Relaxed surfaces of NZr2S2Na (P-3m1)

Miller indices refer to the conventional cell with roughly a = 3.5 Å, c = 9.6 Å. A slab's termination, or an adsorbate's site, needn't be the most stable one. Unless it was free, the lattice is the bulk crystal's, which may come from another functional.

A (01-12) slab (5 N, 5 Na, 10 S and 10 Zr atoms), relaxed in r2SCAN:
30
Lattice="3.4854 0 0 0 11.278 0 0 0 25.6254" pbc="T T F"
S 1.743 6.262 7.221
Na 0 3.928 7.426
S 1.743 1.639 7.729
Zr 0 8.079 7.803
N 1.743 9.529 7.923
Zr 0 11.065 8.18
Na 1.743 5.523 10.044
S 0 7.685 10.218
S 0 3.395 10.32
Zr 1.743 9.671 10.252
N 0 11.229 10.373
Zr 1.743 1.487 10.467
Zr 0 0.058 12.655
N 1.743 1.616 12.813
S 1.743 5.104 12.815
Na 0 7.255 12.813
S 1.743 9.406 12.811
Zr 0 3.173 12.97
Zr 1.743 1.744 15.158
N 0 3.281 15.253
S 0 11.114 15.306
Zr 1.743 4.839 15.374
S 0 6.825 15.408
Na 1.743 8.986 15.582
Zr 0 3.444 17.446
N 1.743 4.981 17.703
Zr 0 6.43 17.822
S 1.743 1.593 17.897
Na 0 10.582 18.199
S 1.743 8.248 18.404

A (0001) slab (4 N, 4 Na, 8 S and 8 Zr atoms), relaxed in r2SCAN:
24
Lattice="3.4854 0 0 0 6.0369 0 0 0 34.0524" pbc="T T F"
Na 0 0.005 7.772
S 0 2.039 9.424
S 1.743 5.002 9.426
Zr 1.743 1.018 11.055
Zr 0 4.011 11.062
N 1.743 3.017 12.268
N 0 6.036 12.264
Zr 0 2.01 13.453
Zr 1.743 5.031 13.451
S 1.743 1.005 15.104
S 0 4.025 15.104
Na 0 0 17.027
Na 1.743 3.019 17.026
S 0 2.013 18.948
S 1.743 5.031 18.949
Zr 1.743 1.008 20.6
Zr 0 4.024 20.601
N 0 0.002 21.785
N 1.743 3.019 21.788
Zr 0 2 22.997
Zr 1.743 5.045 22.991
S 1.743 0.98 24.628
S 0 4.054 24.626
Na 1.743 3.014 26.28

A (01-11) slab (10 N, 10 Na, 20 S and 20 Zr atoms), relaxed in r2SCAN:
60
Lattice="6.9709 0 0 -1.7427 9.993 0 0 0 29.3874" pbc="T T F"
Na 0.015 5.033 7.136
S 5.223 7.007 7.524
S 1.744 7.059 7.464
Zr -0.004 8.535 8.594
Zr 3.487 8.518 8.595
N 1.754 9.899 9.131
N 5.215 9.889 9.108
S 0.001 3.214 9.576
Zr 1.745 1.298 9.753
Zr 5.226 1.296 9.753
S 3.486 3.179 9.82
Na 1.785 5.364 10.028
Na 5.189 5.36 10.035
S 0.002 7.454 10.802
S 3.484 7.464 10.813
Zr 1.734 9.378 11.38
Zr 5.236 9.385 11.371
N 1.743 0.862 11.909
N 5.228 0.858 11.901
Zr 0.002 2.313 12.429
Zr 3.485 2.313 12.418
S 1.738 4.192 12.756
S 5.233 4.191 12.758
Na -0.001 6.305 13.213
Na 3.486 6.3 13.221
S 5.227 8.445 13.744
S 1.743 8.438 13.75
Zr 1.746 0.357 14.133
Zr 5.225 0.36 14.132
N 0.003 1.821 14.675
N 3.483 1.826 14.713
Zr 1.74 3.29 15.254
Zr 5.231 3.287 15.255
S 0 5.202 15.637
S 3.486 5.195 15.643
Na 1.744 7.335 16.174
Na 5.227 7.34 16.166
S 0.005 9.448 16.632
S 3.48 9.449 16.63
Zr 0.001 1.334 16.969
Zr 3.484 1.334 16.958
N 1.743 2.785 17.479
N 5.228 2.789 17.486
Zr 0.009 4.262 18.008
Zr 3.477 4.255 18.017
S 1.741 6.186 18.586
S 5.23 6.176 18.575
Na -0.043 8.276 19.359
Na 3.524 8.28 19.352
S 0 0.468 19.567
Zr 1.74 2.35 19.634
Zr 5.23 2.351 19.634
S 3.484 0.433 19.811
N -0.012 3.741 20.257
N 3.499 3.751 20.279
Zr 1.747 5.105 20.794
Zr 5.227 5.122 20.792
S -0.001 6.581 21.923
S 3.491 6.633 21.863
Na 1.728 8.607 22.251

A (01-13) slab (10 N, 10 Na, 20 S and 20 Zr atoms), relaxed in r2SCAN with the first 18 atoms held:
60
Lattice="6.9709 0 0 -1.7427 13.1434 0 0 0 25.9388" pbc="T T F"
S 1.743 9.698 11.281
S 5.228 9.698 11.281
Na 0 7.612 11.876
Na 3.485 7.612 11.876
S 1.743 5.525 12.47
S 5.228 5.525 12.47
Zr 0 3.635 12.88
Zr 3.485 3.635 12.88
N 1.743 2.08 12.969
N 5.228 2.08 12.969
Zr 0 0.525 13.059
Zr 3.485 0.525 13.059
S 0 11.777 13.468
S 3.485 11.777 13.468
Na 1.743 9.691 14.063
Na 5.228 9.691 14.063
S 0 7.605 14.658
S 3.485 7.605 14.658
Na 0 3.067 7.491
S 1.768 1.198 7.958
S 5.203 1.198 7.957
S -0.001 7.695 8.66
S 3.487 7.708 8.67
N 0.004 11.039 8.681
N 3.482 11.04 8.681
Zr 1.743 12.612 8.688
Zr 5.228 12.619 8.689
Zr 1.743 9.598 8.846
Zr 5.228 9.606 8.843
Na 1.779 5.647 9.579
Na 5.192 5.647 9.579
S 0 3.485 10.208
S 3.485 3.459 10.236
Zr 1.752 1.58 10.654
Zr 5.218 1.58 10.654
N 0 0.051 10.811
N 3.485 0.05 10.819
Zr -0.002 11.63 10.939
Zr 3.488 11.629 10.939
Zr 1.745 5.673 15
Zr 5.226 5.673 15
N 0 4.109 15.12
N 3.485 4.108 15.128
Zr 1.733 2.579 15.284
Zr 5.238 2.579 15.285
S 0 0.701 15.703
S 3.485 0.674 15.731
Na -0.036 11.655 16.36
Na 3.521 11.656 16.36
Zr 0 7.704 17.093
Zr 3.485 7.697 17.096
Zr 3.485 4.683 17.25
Zr 0 4.691 17.251
N 1.739 6.263 17.258
N 5.232 6.262 17.257
S 1.744 9.608 17.279
S 5.227 9.595 17.269
S 1.718 2.961 17.981
S 5.253 2.961 17.982
Na 3.486 1.092 18.447

A (10-10) slab (5 N, 5 Na, 10 S and 10 Zr atoms), relaxed in r2SCAN:
30
Lattice="3.4854 0 0 0 9.5262 0 0 0 31.0985" pbc="T T F"
S 1.743 7.196 7.268
Zr 0 8.272 8.727
Na 1.743 5.069 9.047
N 1.743 9.42 9.687
S 0 6.575 10.533
Zr 0 1.016 10.699
S 1.743 2.869 11.163
Zr 1.743 8.23 11.659
Na 0 4.656 12.443
N 0 9.466 12.603
Zr 1.743 1.156 13.551
S 1.743 6.586 13.611
S 0 2.84 14.46
Zr 0 8.3 14.552
N 1.743 0 15.549
Na 1.743 4.763 15.549
Zr 0 1.227 16.547
S 0 6.686 16.638
S 1.743 2.941 17.488
Zr 1.743 8.371 17.547
N 0 0.06 18.496
Na 0 4.871 18.655
Zr 1.743 1.296 19.439
S 1.743 6.657 19.936
Zr 0 8.51 20.4
S 0 2.951 20.566
N 1.743 0.106 21.412
Na 1.743 4.458 22.052
Zr 0 1.255 22.372
S 1.743 2.331 23.831
